Relaxed surfaces of LaGe2 (I41/amd)

Miller indices refer to the conventional cell with roughly a = 4.3 Å, c = 15.7 Å. A slab's termination, or an adsorbate's site, needn't be the most stable one. Unless it was free, the lattice is the bulk crystal's, which may come from another functional.

A (110) slab (12 Ge and 6 La atoms), relaxed in RPBE:
18
Lattice="6.1651 0 0 -3.0826 7.9208 0 0 0 23.3464" pbc="T T F"
Ge 0.565 0.737 7.919
Ge 0.977 3.224 7.919
La 3.853 1.98 8.068
Ge -0.838 4.593 9.14
Ge -0.704 7.288 9.14
La 2.312 5.941 9.359
Ge 3.771 0.681 10.977
La 0.771 1.98 11.001
Ge 3.935 3.279 10.977
La -0.771 5.941 12.345
Ge 2.23 4.642 12.369
Ge 2.394 7.24 12.369
La 3.853 1.98 13.987
Ge 0.704 0.633 14.206
Ge 0.838 3.328 14.206
La 2.312 5.941 15.278
Ge -0.977 4.697 15.427
Ge -0.565 7.184 15.427

A (110) slab with H added as an adsorbate (12 Ge, 1 H and 6 La atoms), relaxed in RPBE with the first 9 atoms held:
19
Lattice="6.1651 0 0 -3.0826 7.9208 0 0 0 23.3464" pbc="T T F"
Ge 0.565 0.737 6.669
Ge 0.977 3.224 6.669
La 3.853 1.98 6.818
Ge -0.838 4.593 7.89
Ge -0.704 7.288 7.89
La 2.312 5.941 8.109
Ge 3.771 0.681 9.727
Ge 3.935 3.279 9.727
La 0.771 1.98 9.751
Ge 2.242 4.625 11.104
La -0.791 5.929 11.121
Ge 2.347 7.226 11.14
La 3.876 1.993 12.719
Ge 0.747 0.649 12.82
Ge 0.936 3.3 12.96
La 2.42 5.929 14.034
Ge -0.826 4.566 14.222
Ge -0.533 7.135 14.255
H -1.737 7.043 15.35

A (110) slab with H added as an adsorbate (12 Ge, 1 H and 6 La atoms), relaxed in RPBE with the first 9 atoms held:
19
Lattice="6.1651 0 0 -3.0826 7.9208 0 0 0 23.3464" pbc="T T F"
Ge 0.565 0.737 6.669
Ge 0.977 3.224 6.669
La 3.853 1.98 6.818
Ge -0.838 4.593 7.89
Ge -0.704 7.288 7.89
La 2.312 5.941 8.109
Ge 3.771 0.681 9.727
Ge 3.935 3.279 9.727
La 0.771 1.98 9.751
Ge 2.245 4.698 11.072
La -0.779 6.001 11.111
Ge 2.385 7.286 11.134
Ge 0.615 3.357 12.683
La 3.784 1.978 12.754
Ge 0.666 0.589 12.995
H 1.959 3.4 13.781
La 2.278 5.88 14.019
Ge -0.606 7.178 14.22
Ge -0.968 4.698 14.276
